Relaxed structures: I-43d Cu15Si4(100) on Pmmn TaNi3(010)

1 cell of Cu15Si4(100) on 5 of TaNi3(010), with [001] along [201]; the film is strained by +4.7% and −2.1% in the plane and −1.3% along its normal. The learned potential PET-MAD placed the film on the substrate, for up to three pairs of terminations. DFT then relaxed up to 6 Å on each side of the interface, with the rest of the substrate held and the rest of the film rigid, and the same atoms of each slab alone.

The interface (75 Cu, 75 Ni, 20 Si and 25 Ta atoms), relaxed in r2SCAN+rVV10:
195
Lattice="-8.397 4.4928 0 -4.1985 -8.9857 0 0 0 38.4" pbc="T T F"
Ni -4.201 -8.219 7.535
Ni -8.399 -3.727 7.535
Ni -4.201 -3.727 7.535
Ni -8.399 0.766 7.535
Ni -4.201 0.766 7.535
Ta -10.496 -5.134 7.645
Ta -6.298 -5.134 7.645
Ta -10.496 -0.641 7.645
Ta -6.298 -0.641 7.645
Ta -2.099 -0.641 7.645
Ni -6.3 -7.434 8.723
Ni -8.399 -6.046 8.728
Ni -4.2 -6.046 8.728
Ni -10.498 -2.941 8.723
Ni -6.3 -2.941 8.723
Ni -2.101 -2.941 8.723
Ni -8.399 -1.554 8.728
Ni -4.2 -1.554 8.728
Ni -6.3 1.552 8.723
Ni -8.399 2.939 8.728
Ta -4.203 -8.305 9.99
Ni -10.499 -5.301 10.017
Ni -6.301 -5.301 10.017
Ta -8.401 -3.812 9.99
Ta -4.203 -3.812 9.99
Ni -10.499 -0.808 10.017
Ni -6.301 -0.808 10.017
Ni -2.102 -0.808 10.017
Ta -8.401 0.681 9.99
Ta -4.203 0.681 9.99
Ni -6.298 -7.445 11.291
Ni -8.398 -6.026 11.277
Ni -4.199 -6.026 11.277
Ni -10.497 -2.952 11.291
Ni -6.298 -2.952 11.291
Ni -2.1 -2.952 11.291
Ni -8.398 -1.533 11.277
Ni -4.199 -1.533 11.277
Ni -6.298 1.541 11.291
Ni -8.398 2.96 11.277
Ni -4.198 -8.172 12.543
Ta -10.496 -5.169 12.543
Ta -6.298 -5.169 12.543
Ni -8.397 -3.679 12.543
Ni -4.198 -3.679 12.543
Ta -10.496 -0.676 12.543
Ta -6.298 -0.676 12.543
Ta -2.099 -0.676 12.543
Ni -8.397 0.814 12.543
Ni -4.199 0.814 12.543
Ni -6.299 -7.452 13.809
Ni -8.397 -6.029 13.793
Ni -4.199 -6.021 13.806
Ni -6.296 -2.951 13.803
Ni -2.095 -2.95 13.807
Ni -10.5 -2.946 13.796
Ni -8.395 -1.52 13.799
Ni -4.195 -1.532 13.816
Ni -6.293 1.535 13.787
Ni -8.4 2.959 13.813
Ta -4.203 -8.308 15.048
Ni -10.504 -5.306 15.046
Ta -8.397 -3.811 15.044
Ni -6.294 -5.315 15.065
Ta -4.197 -3.815 15.056
Ni -10.495 -0.799 15.068
Ni -6.287 -0.819 15.077
Ni -2.095 -0.818 15.095
Ta -8.391 0.69 15.082
Ta -4.191 0.664 15.073
Ni -8.391 -6.03 16.268
Ni -4.205 -6.021 16.325
Ni -2.091 -2.954 16.348
Ni -10.504 -2.928 16.309
Ni -6.294 -2.946 16.34
Ni -8.387 -1.511 16.291
Ni -6.286 1.518 16.271
Ni -6.309 -7.457 16.354
Ni -4.185 -1.53 16.365
Ni -8.4 2.963 16.357
Ni -4.208 -8.204 17.529
Ta -10.487 -5.165 17.534
Ni -8.397 -3.639 17.496
Ta -6.322 -5.169 17.576
Ni -4.22 -3.648 17.557
Ta -10.481 -0.673 17.588
Ta -6.269 -0.724 17.626
Ni -8.366 0.82 17.606
Ni -4.191 0.782 17.591
Ta -2.112 -0.721 17.655
Ni -8.399 -6.044 18.707
Ni -6.281 1.565 18.678
Ni -10.577 -2.931 18.842
Ni -8.391 -1.504 18.774
Ni -6.336 -7.443 18.899
Ni -4.233 -6.069 18.856
Ni -2.022 -2.996 18.9
Ni -6.26 -2.982 18.955
Ni -8.375 2.949 18.978
Ni -4.132 -1.625 19.084
Si -4.382 -8.299 19.747
Si -3.947 -4.012 19.71
Cu -8.459 -3.831 19.787
Cu -4.174 0.735 20.027
Cu -8.399 0.628 20.109
Cu -6.147 -5.243 20.249
Cu -10.676 -5.026 20.19
Cu -2.037 -0.837 20.324
Cu -6.118 -0.706 20.285
Cu -10.432 -0.751 20.357
Cu -6.406 1.735 20.929
Cu -8.44 -5.917 21.02
Si -10.219 -2.909 21.095
Cu -8.109 -1.672 21.132
Cu -5.123 -2.893 21.248
Cu -4.179 -6.42 21.334
Cu -6.482 -7.488 21.486
Cu -2.502 -3.054 21.489
Si -7.275 -3.84 21.716
Cu -3.863 -0.888 22
Cu -0.39 -0.045 22.01
Si -8.519 2.093 22.002
Si -4.706 1.321 22.436
Cu -6.889 0.183 22.628
Cu -6.438 3.362 22.725
Cu -9.299 -0.057 22.911
Cu -11.256 -3.089 23.119
Cu -8.856 -2.744 23.107
Cu -6.356 -2.2 23.14
Cu -5.659 -4.673 23.186
Cu -8.115 -5.368 23.334
Cu -3.225 -5.089 23.262
Si -5.081 -6.96 23.64
Si -3.994 -2.807 23.619
Cu -1.833 -1.727 23.598
Cu -2.888 0.735 23.79
Cu -5.036 -0.399 24.237
Cu -8.211 4.026 24.344
Cu -8.004 1.526 24.476
Si -7.573 -0.924 24.637
Cu -5.316 2.107 24.608
Si -9.955 -4.34 24.665
Cu -7.713 -3.63 25.043
Cu -9.792 -1.595 24.978
Cu -6.759 -6.114 25.256
Cu -2.265 -3.688 25.253
Cu -4.512 -4.902 25.401
Cu -3.434 -7.31 25.486
Cu -5.59 -2.494 25.488
Cu -3.324 -1.46 25.74
Cu -1.503 0.641 25.741
Si -0.89 -1.708 26.144
Si -3.936 0.889 26.144
Cu -6.36 0.488 26.18
Cu -6.862 3.185 26.182
Cu -8.686 -5.485 26.58
Cu -8.734 0.175 26.573
Si -2.604 -5.425 26.872
Si -6.421 -4.374 26.875
Cu -9.908 -3.335 26.872
Cu -7.512 -1.975 26.875
Cu -4.729 -6.428 27.373
Cu -4.292 -3.376 27.372
Cu -12.535 -4.41 27.589
Cu -4.888 -0.902 27.589
Cu -2.413 -0.415 27.817
Cu -7.056 -6.84 27.871
Cu -1.965 -2.972 27.876
Cu -5.269 1.541 28.113
Cu -7.955 2.136 28.116
Si -10.291 -5.127 28.459
Cu -8.13 -3.913 28.471
Cu -9.295 -1.388 28.469
Si -7.132 -0.18 28.455
Cu -11.299 -2.724 28.898
Cu -6.116 -2.592 28.9
Cu -5.802 -5.046 29.028
Cu -3.228 -4.766 29.028
Si -5.318 -7.812 29.46
Si -3.708 -1.99 29.463
Cu -1.377 -1.471 29.808
Cu -3.448 0.649 29.805
Cu -8.654 -5.924 29.962
Cu -8.76 0.615 29.97
Cu -11.877 -4.812 30.106
Cu -5.549 -0.497 30.102
Cu -6.608 1.839 30.116
Cu -7.824 -1.749 30.447
Cu -9.595 -3.56 30.452
Cu -4.082 -6.165 30.803
Si -7.275 -4.073 30.772
Cu -4.939 -3.648 30.803
Si -10.145 -1.237 30.773
Cu -6.502 -6.349 30.909
Cu -2.521 -3.455 30.904

The strained slab of I-43d Cu15Si4(100) alone (75 Cu and 20 Si atoms), relaxed in r2SCAN+rVV10:
95
Lattice="-8.397 4.4928 0 -4.1985 -8.9857 0 0 0 24" pbc="T T F"
Si -5.354 -7.916 6.516
Si -3.668 -1.893 6.519
Cu -5.707 -5.4 6.685
Cu -3.323 -4.408 6.688
Cu -1.467 -1.302 6.879
Cu -3.357 0.477 6.879
Cu -8.644 -5.878 7.333
Cu -8.781 0.562 7.333
Cu -6.613 1.835 7.307
Cu -11.857 -4.688 7.364
Cu -5.565 -0.626 7.362
Cu -9.634 -3.62 7.568
Cu -7.789 -1.695 7.569
Cu -3.879 -6.638 7.669
Cu -5.156 -3.166 7.657
Si -7.289 -4.025 7.879
Si -10.137 -1.292 7.881
Cu -6.598 -6.754 8.429
Cu -2.428 -3.056 8.432
Si -4.738 1.248 8.758
Si -8.485 2.421 8.759
Cu -3.64 -0.997 8.877
Cu -1.187 0.173 8.877
Cu -10.467 -5.59 9.147
Cu -6.955 0.273 9.145
Cu -11.174 -3.116 9.558
Cu -8.711 -2.659 9.619
Cu -6.247 -2.203 9.557
Cu -8.119 -5.286 9.789
Cu -3.268 -5.177 9.775
Cu -5.754 -4.633 9.77
Cu -9.301 -0.031 9.788
Si -5.018 -6.905 10.304
Si -4.009 -2.904 10.304
Cu -1.787 -1.698 10.431
Cu -3.041 0.876 10.431
Cu -5.109 -0.379 10.782
Cu -8.115 4.048 10.784
Cu -7.921 1.56 11.072
Cu -5.301 2.111 11.074
Si -9.931 -4.353 11.179
Si -7.49 -0.965 11.178
Cu -7.714 -3.631 11.6
Cu -9.71 -1.684 11.598
Cu -6.76 -6.117 11.814
Cu -2.266 -3.691 11.811
Cu -3.435 -7.313 12.044
Cu -4.513 -4.904 11.959
Cu -5.591 -2.497 12.046
Cu -3.324 -1.462 12.298
Cu -1.504 0.638 12.299
Si -0.891 -1.71 12.702
Cu -6.361 0.485 12.738
Si -3.936 0.886 12.702
Cu -6.863 3.183 12.74
Cu -8.687 -5.488 13.138
Cu -8.735 0.173 13.131
Si -2.605 -5.428 13.43
Si -6.421 -4.376 13.433
Cu -9.909 -3.337 13.43
Cu -7.513 -1.978 13.433
Cu -4.73 -6.431 13.931
Cu -4.292 -3.378 13.93
Cu -12.536 -4.413 14.146
Cu -4.888 -0.904 14.147
Cu -7.056 -6.843 14.429
Cu -1.966 -2.974 14.434
Cu -2.413 -0.417 14.375
Cu -5.269 1.538 14.671
Cu -7.955 2.133 14.674
Si -10.292 -5.129 15.017
Cu -8.131 -3.915 15.029
Cu -9.296 -1.391 15.027
Si -7.133 -0.183 15.013
Cu -11.3 -2.727 15.456
Cu -6.117 -2.594 15.458
Cu -5.803 -5.048 15.586
Cu -3.228 -4.768 15.586
Si -5.319 -7.815 16.018
Si -3.709 -1.992 16.021
Cu -1.378 -1.473 16.366
Cu -3.449 0.646 16.363
Cu -8.655 -5.926 16.52
Cu -8.761 0.613 16.528
Cu -11.877 -4.814 16.664
Cu -5.55 -0.499 16.66
Cu -6.609 1.837 16.674
Cu -9.595 -3.562 17.01
Cu -7.825 -1.752 17.005
Si -7.275 -4.075 17.33
Si -10.146 -1.239 17.331
Cu -4.082 -6.167 17.361
Cu -4.94 -3.651 17.361
Cu -6.503 -6.352 17.467
Cu -2.521 -3.458 17.461

The interface (75 Cu, 75 Ni, 20 Si and 25 Ta atoms), relaxed in r2SCAN+rVV10:
195
Lattice="-8.397 4.4928 0 -4.1985 -8.9857 0 0 0 38.4" pbc="T T F"
Ni -4.201 -8.219 7.601
Ni -8.399 -3.727 7.601
Ni -4.201 -3.727 7.601
Ni -8.399 0.766 7.601
Ni -4.201 0.766 7.601
Ta -10.496 -5.134 7.712
Ta -6.298 -5.134 7.712
Ta -10.496 -0.641 7.712
Ta -6.298 -0.641 7.712
Ta -2.099 -0.641 7.712
Ni -6.3 -7.434 8.79
Ni -8.399 -6.046 8.794
Ni -4.2 -6.046 8.794
Ni -10.498 -2.941 8.79
Ni -6.3 -2.941 8.79
Ni -2.101 -2.941 8.79
Ni -8.399 -1.554 8.794
Ni -4.2 -1.554 8.794
Ni -6.3 1.552 8.79
Ni -8.399 2.939 8.794
Ta -4.203 -8.305 10.056
Ni -10.499 -5.301 10.083
Ni -6.301 -5.301 10.083
Ta -8.401 -3.812 10.056
Ta -4.203 -3.812 10.056
Ni -10.499 -0.808 10.083
Ni -6.301 -0.808 10.083
Ni -2.102 -0.808 10.083
Ta -8.401 0.681 10.056
Ta -4.203 0.681 10.056
Ni -8.398 -6.026 11.344
Ni -4.199 -6.026 11.344
Ni -8.398 -1.533 11.344
Ni -4.199 -1.533 11.344
Ni -8.398 2.96 11.344
Ni -6.298 -7.445 11.358
Ni -10.497 -2.952 11.358
Ni -6.298 -2.952 11.358
Ni -2.1 -2.952 11.358
Ni -6.298 1.541 11.358
Ni -4.198 -8.172 12.61
Ta -10.496 -5.169 12.61
Ta -6.298 -5.169 12.61
Ni -8.397 -3.679 12.61
Ni -4.198 -3.679 12.61
Ta -10.496 -0.676 12.61
Ta -6.298 -0.676 12.61
Ta -2.099 -0.676 12.61
Ni -8.397 0.814 12.61
Ni -4.199 0.814 12.61
Ni -6.303 -7.448 13.872
Ni -8.399 -6.034 13.893
Ni -4.209 -6.028 13.878
Ni -10.503 -2.953 13.867
Ni -6.301 -2.95 13.863
Ni -2.102 -2.953 13.856
Ni -8.4 -1.525 13.856
Ni -4.204 -1.525 13.874
Ni -6.285 1.541 13.866
Ni -8.383 2.968 13.863
Ta -4.202 -8.297 15.134
Ta -8.405 -3.82 15.102
Ta -4.204 -3.824 15.105
Ni -10.511 -0.82 15.125
Ni -6.299 -0.809 15.138
Ni -2.093 -0.821 15.105
Ta -8.394 0.693 15.12
Ni -10.484 -5.3 15.17
Ni -6.317 -5.305 15.154
Ta -4.201 0.675 15.18
Ni -8.418 -1.486 16.343
Ni -6.322 -7.439 16.4
Ni -4.246 -6.01 16.438
Ni -6.305 -2.953 16.37
Ni -2.104 -2.958 16.354
Ni -10.523 -2.935 16.397
Ni -4.211 -1.542 16.385
Ni -6.284 1.527 16.366
Ni -8.346 2.963 16.352
Ni -8.422 -6.024 16.463
Ni -8.431 -3.534 17.512
Ni -4.157 -8.166 17.601
Ni -4.208 -3.71 17.589
Ta -10.535 -0.67 17.64
Ta -2.046 -0.705 17.569
Ni -8.455 0.78 17.632
Ta -6.382 -5.171 17.695
Ta -6.337 -0.721 17.69
Ni -4.199 0.719 17.737
Ta -10.433 -5.12 17.785
Ni -6.45 1.496 18.728
Ni -8.318 2.913 18.781
Ni -6.269 -7.469 18.864
Ni -6.43 -2.924 18.891
Ni -2.066 -2.949 18.876
Ni -4.192 -1.65 18.907
Ni -8.513 -1.505 18.892
Ni -10.543 -2.84 18.992
Ni -4.228 -6.031 19.128
Cu -8.513 -6.4 19.265
Ni -8.414 -4.031 19.688
Si -4.564 -3.875 19.753
Cu -4.369 -8.481 19.912
Si -2.68 -0.299 20.105
Cu -4.982 0.223 20.146
Cu -8.386 0.722 20.191
Cu -6.452 -5.525 20.336
Cu -10.588 -0.491 20.417
Cu -6.871 -1.149 20.612
Cu -10.637 -4.53 20.745
Cu -6.263 2.171 20.93
Cu -3.13 -2.561 21.005
Cu -0.763 -1.591 20.984
Cu -9.1 -2.34 21.203
Si -3.272 -6.915 21.306
Cu -6.435 -3.416 21.318
Cu -5.693 -7.413 21.546
Si -8.496 -4.992 21.633
Cu -3.865 1.551 21.879
Cu -4.255 -4.653 21.952
Cu -5.007 -1.726 22.276
Si -9.856 1.028 22.265
Cu -2.563 -0.651 22.414
Si -6.055 0.4 22.385
Cu -12.544 -4.427 22.697
Cu -8.168 -0.59 22.694
Cu -7.83 2.057 22.848
Cu -6.78 -5.583 23.117
Cu -10.222 -3.651 23.066
Cu -10.573 -1.112 23.101
Cu -7.773 -3.257 23.241
Cu -5.452 2.8 23.279
Cu -4.424 -6.51 23.56
Cu -3.219 -2.752 23.738
Si -5.401 -3.737 23.839
Si -2.199 1.115 23.878
Cu -4.376 -0.043 23.963
Cu -6.432 -1.387 24.32
Cu -1.174 -1.408 24.324
Cu -9.37 0.566 24.605
Si -8.876 -1.869 24.706
Cu -6.602 1.121 24.675
Si -7.179 3.733 24.665
Cu -9.108 -4.61 25.102
Cu -11.031 -2.634 25.191
Cu -3.624 -4.649 25.338
Cu -3.919 1.911 25.341
Cu -5.871 -5.862 25.487
Cu -4.792 -8.271 25.571
Cu -6.948 -3.455 25.574
Cu -4.682 -2.421 25.826
Cu -2.861 -0.32 25.826
Si -2.254 -2.646 26.205
Cu -8.239 2.243 26.243
Cu -7.735 -0.434 26.275
Si -5.29 -0.017 26.257
Cu -5.869 2.499 26.624
Cu -10.116 -0.789 26.668
Cu -8.933 -2.92 26.87
Si -7.763 -5.358 26.972
Cu -11.267 -4.322 26.963
Si -3.994 -6.35 27.059
Cu -6.198 -7.389 27.404
Cu -5.626 -4.431 27.509
Cu -6.257 -1.861 27.613
Cu -1.29 -0.862 27.665
Cu -3.34 -3.893 27.908
Cu -3.815 -1.253 27.861
Cu -9.319 1.163 28.143
Cu -4.295 1.344 28.126
Cu -6.644 0.533 28.273
Cu -9.466 -5.036 28.537
Cu -10.61 -2.435 28.538
Si -7.462 2.841 28.509
Si -8.527 -1.145 28.557
Cu -7.601 -3.519 28.775
Cu -4.334 -8.019 28.887
Cu -6.95 -5.883 29.213
Si -5.032 -2.862 29.448
Si -2.485 0.2 29.518
Cu -4.499 -5.18 29.694
Cu -2.684 -2.353 29.751
Cu -10.364 -0.35 29.916
Cu -4.821 -0.368 29.913
Cu -6.917 -1.536 30.18
Cu -0.597 -1.204 30.163
Cu -8.141 0.787 30.201
Cu -5.987 2.059 30.169
Cu -10.975 -4.508 30.391
Cu -9.162 -2.727 30.556
Cu -5.476 -7.141 30.826
Si -11.536 -2.27 30.791
Si -8.691 -5.077 30.854
Cu -6.56 -4.057 30.855
Cu -3.734 1.663 30.865

The strained slab of I-43d Cu15Si4(100) alone (75 Cu and 20 Si atoms), relaxed in r2SCAN+rVV10:
95
Lattice="-8.397 4.4928 0 -4.1985 -8.9857 0 0 0 24" pbc="T T F"
Cu -4.535 -7.927 6.47
Cu -7.257 -6.377 6.676
Cu -4.722 -5.389 6.72
Si -5.059 -2.867 6.663
Si -2.464 0.169 6.679
Cu -4.692 -0.507 7.004
Cu -2.855 -2.257 7.055
Cu -0.596 -1.205 7.425
Cu -8.021 0.869 7.449
Cu -6.935 -1.606 7.507
Cu -10.211 -0.373 7.491
Cu -5.898 2.198 7.451
Cu -10.997 -4.534 7.633
Cu -9.211 -2.615 7.743
Cu -6.503 -4.197 7.835
Si -3.219 -6.728 8.024
Si -8.675 -4.957 8.02
Cu -5.745 -7.102 8.334
Cu -3.903 1.283 8.549
Cu -3.884 -4.059 8.57
Si -1.487 -3.003 8.895
Si -6.13 0.303 8.877
Cu -5.029 -1.946 9.032
Cu -2.543 -0.72 8.984
Cu -8.316 -0.675 9.288
Cu -7.678 2.454 9.301
Cu -4.22 -8.562 9.585
Cu -7.654 -3.156 9.693
Cu -10.163 -3.597 9.774
Cu -7.142 -5.578 9.934
Cu -10.652 -0.953 9.926
Cu -5.336 2.784 9.922
Cu -4.537 -6.122 10.127
Si -5.401 -3.836 10.482
Si -2.243 1.135 10.514
Cu -3.177 -2.65 10.55
Cu -4.437 -0.071 10.579
Cu -1.128 -1.359 10.915
Cu -6.502 -1.325 10.958
Cu -9.3 0.642 11.209
Cu -6.693 1.171 11.205
Si -8.885 -1.892 11.309
Si -7.142 3.737 11.306
Cu -9.082 -4.593 11.727
Cu -11.092 -2.594 11.814
Cu -3.656 -4.623 11.968
Cu -3.951 1.937 11.971
Cu -5.903 -5.836 12.116
Cu -4.824 -8.245 12.201
Cu -6.98 -3.429 12.203
Cu -4.714 -2.394 12.455
Cu -2.893 -0.294 12.456
Si -2.287 -2.62 12.834
Cu -7.767 -0.408 12.904
Si -5.323 0.009 12.886
Cu -8.271 2.269 12.873
Cu -10.148 -0.763 13.297
Cu -5.901 2.525 13.253
Cu -8.965 -2.894 13.5
Si -7.795 -5.332 13.602
Cu -11.299 -4.296 13.593
Si -4.026 -6.324 13.689
Cu -6.23 -7.363 14.034
Cu -5.658 -4.405 14.138
Cu -6.289 -1.836 14.242
Cu -1.322 -0.836 14.295
Cu -3.372 -3.867 14.537
Cu -3.847 -1.227 14.49
Cu -9.351 1.189 14.773
Cu -4.327 1.37 14.756
Cu -6.676 0.559 14.902
Si -7.494 2.867 15.138
Cu -9.498 -5.01 15.167
Cu -10.642 -2.409 15.168
Si -8.559 -1.119 15.186
Cu -7.633 -3.493 15.404
Cu -4.366 -7.993 15.516
Cu -6.982 -5.857 15.843
Si -5.065 -2.836 16.078
Si -2.517 0.226 16.148
Cu -4.531 -5.154 16.323
Cu -2.716 -2.328 16.38
Cu -10.396 -0.324 16.546
Cu -4.853 -0.342 16.543
Cu -6.949 -1.51 16.809
Cu -0.63 -1.178 16.793
Cu -8.173 0.813 16.831
Cu -6.019 2.085 16.799
Cu -11.007 -4.482 17.02
Cu -9.194 -2.701 17.186
Si -3.171 -6.737 17.42
Cu -5.509 -7.115 17.456
Si -8.723 -5.051 17.484
Cu -6.592 -4.031 17.485
Cu -3.766 1.689 17.495

The interface (75 Cu, 75 Ni, 20 Si and 25 Ta atoms), relaxed in r2SCAN+rVV10:
195
Lattice="-8.397 4.4928 0 -4.1985 -8.9857 0 0 0 38.4" pbc="T T F"
Ni -8.395 -6.079 7.276
Ni -4.196 -6.079 7.276
Ni -8.395 -1.586 7.276
Ni -4.196 -1.586 7.276
Ni -8.395 2.906 7.276
Ni -4.198 -8.239 8.204
Ni -8.397 -3.747 8.204
Ni -4.198 -3.747 8.204
Ni -8.397 0.746 8.204
Ni -4.198 0.746 8.204
Ta -10.494 -5.145 8.332
Ta -6.295 -5.145 8.332
Ta -10.494 -0.652 8.332
Ta -6.295 -0.652 8.332
Ta -2.097 -0.652 8.332
Ni -6.297 -7.435 9.48
Ni -10.495 -2.943 9.48
Ni -6.297 -2.943 9.48
Ni -2.098 -2.943 9.48
Ni -6.297 1.55 9.48
Ni -8.396 -6.071 9.595
Ni -4.197 -6.071 9.595
Ni -8.396 -1.578 9.595
Ni -4.197 -1.578 9.595
Ni -8.396 2.915 9.595
Ta -4.2 -8.309 10.753
Ni -10.497 -5.297 10.777
Ni -6.299 -5.297 10.777
Ta -8.398 -3.816 10.753
Ta -4.2 -3.816 10.753
Ni -10.497 -0.804 10.777
Ni -6.299 -0.804 10.777
Ni -2.1 -0.804 10.777
Ta -8.398 0.677 10.753
Ta -4.2 0.677 10.753
Ni -6.298 -7.45 12.045
Ni -8.398 -6.027 12.046
Ni -4.199 -6.027 12.046
Ni -10.496 -2.957 12.045
Ni -6.298 -2.957 12.045
Ni -2.099 -2.957 12.045
Ni -8.398 -1.534 12.046
Ni -4.199 -1.534 12.046
Ni -6.298 1.536 12.045
Ni -8.398 2.959 12.046
Ni -4.198 -8.172 13.302
Ta -10.496 -5.169 13.302
Ta -6.298 -5.169 13.302
Ni -8.397 -3.679 13.302
Ni -4.198 -3.679 13.302
Ta -10.496 -0.676 13.302
Ta -6.298 -0.676 13.302
Ta -2.099 -0.676 13.302
Ni -8.397 0.814 13.302
Ni -4.199 0.814 13.302
Ni -6.294 -7.45 14.577
Ni -8.387 -6.026 14.569
Ni -4.202 -6.041 14.578
Ni -10.498 -2.971 14.581
Ni -6.295 -2.963 14.564
Ni -2.11 -2.948 14.555
Ni -8.397 -1.556 14.559
Ni -4.2 -1.532 14.559
Ni -6.285 1.542 14.555
Ni -8.393 2.974 14.552
Ni -10.485 -5.298 15.825
Ni -6.288 -5.306 15.837
Ta -4.204 -3.829 15.846
Ni -10.502 -0.834 15.797
Ni -6.298 -0.815 15.808
Ni -2.096 -0.776 15.809
Ta -8.398 0.662 15.76
Ta -4.196 -8.306 15.89
Ta -8.386 -3.823 15.851
Ta -4.192 0.687 15.863
Ni -4.204 -1.542 17.018
Ni -8.39 2.944 17.012
Ni -8.357 -6.04 17.078
Ni -4.198 -6.04 17.097
Ni -6.3 -2.954 17.11
Ni -10.499 -2.95 17.142
Ni -2.113 -2.901 17.065
Ni -8.399 -1.567 17.081
Ni -6.285 1.543 17.071
Ni -6.271 -7.437 17.153
Ta -10.51 -0.586 18.221
Ni -8.362 0.726 18.2
Ta -10.431 -5.208 18.295
Ta -6.318 -0.703 18.29
Ta -2.115 -0.661 18.286
Ta -6.269 -5.167 18.355
Ni -8.379 -3.704 18.407
Ni -4.23 -3.674 18.382
Ni -4.211 0.782 18.416
Ni -4.134 -8.25 18.593
Ni -4.378 -1.54 19.424
Ni -8.333 2.765 19.385
Ni -8.372 -6.06 19.587
Ni -4.087 -5.94 19.59
Si -10.417 -2.82 19.579
Cu -6.232 -7.471 19.702
Cu -2.212 -2.843 19.664
Cu -6.278 1.564 19.738
Ni -8.413 -1.567 19.767
Cu -6.372 -2.992 19.863
Si -8.456 0.653 20.39
Cu -11.178 -4.635 20.799
Cu -4.254 -3.804 20.844
Cu -8.429 -3.999 20.866
Cu -10.415 -0.629 20.862
Cu -1.116 -0.543 20.923
Cu -6.375 -0.653 20.986
Cu -4.366 0.856 20.993
Cu -6.223 -5.492 21.102
Cu -3.408 -1.259 21.431
Cu -4.236 -7.314 21.556
Si -9.443 -6.011 21.672
Cu -7.717 2.378 21.851
Si -2.286 1.032 22.019
Cu -1.659 -2.814 22.05
Cu -10.158 -2.772 22.15
Si -7.665 -2.273 22.29
Cu -8.386 -0.025 22.602
Cu -3.421 -5.308 22.703
Cu -5.974 -3.904 22.948
Si -3.85 -2.919 22.969
Cu -5.608 -1.255 23.184
Cu -6.11 1.267 23.249
Cu -7.98 -6.885 23.403
Cu -8.419 -4.369 23.392
Cu -5.478 -6.514 23.544
Cu -0.641 -0.091 23.505
Cu -10.774 -5.146 23.626
Cu -3.14 -0.562 23.688
Si -11.566 -2.79 24.135
Si -8.42 2.084 24.139
Cu -9.334 -1.664 24.166
Cu -2.065 -3.757 24.262
Cu -4.318 -4.667 24.783
Cu -7.338 -0.272 24.762
Cu -7.099 -2.794 24.906
Si -6.721 -5.235 25.032
Cu -4.428 -2.153 25.083
Si -4.937 0.349 25.069
Cu -8.881 -5.992 25.467
Cu -2.684 1.021 25.468
Cu -9.833 -3.519 25.678
Cu -1.731 -1.453 25.681
Cu -12.08 -4.733 25.827
Cu -4.761 -6.818 25.913
Cu -6.803 1.844 25.911
Cu -10.891 -1.291 26.166
Cu -9.07 0.81 26.166
Si -3.126 -3.452 26.546
Si -8.436 -1.52 26.544
Cu -5.534 -3.831 26.611
Cu -6.03 -1.144 26.611
Cu -7.897 -4.14 26.989
Cu -3.669 -0.833 26.99
Cu -6.668 -6.279 27.295
Cu -4.895 1.307 27.294
Si -10.183 -5.213 27.364
Si -1.381 0.243 27.364
Cu -11.836 -3.307 27.814
Cu -8.127 2.824 27.811
Cu -4.087 -5.279 27.982
Cu -7.478 0.304 27.982
Cu -9.525 -2.765 28.233
Cu -2.041 -2.207 28.236
Cu -9.981 -0.241 28.155
Cu -4.427 -2.825 28.561
Cu -7.138 -2.148 28.559
Cu -8.449 -5.71 28.862
Si -6.323 -4.458 28.925
Si -5.243 -0.511 28.926
Cu -3.116 0.736 28.863
Cu -5.297 -6.997 29.273
Cu -6.269 2.024 29.272
Cu -10.621 -4.311 29.758
Si -11.237 -1.877 29.799
Cu -0.939 -0.657 29.756
Si -8.726 1.4 29.796
Cu -2.598 -3.787 30.132
Cu -8.962 -1.19 30.132
Cu -8.144 -3.669 30.307
Cu -3.42 -1.302 30.306
Cu -4.689 -4.922 30.493
Cu -5.783 -2.486 30.52
Cu -6.876 -0.048 30.497
Cu -7.004 -6.002 30.835
Cu -4.559 1.033 30.835
Cu -4.07 -7.95 31.147
Cu -7.492 2.98 31.147
Si -9.338 -5.677 31.175
Si -2.227 0.708 31.172
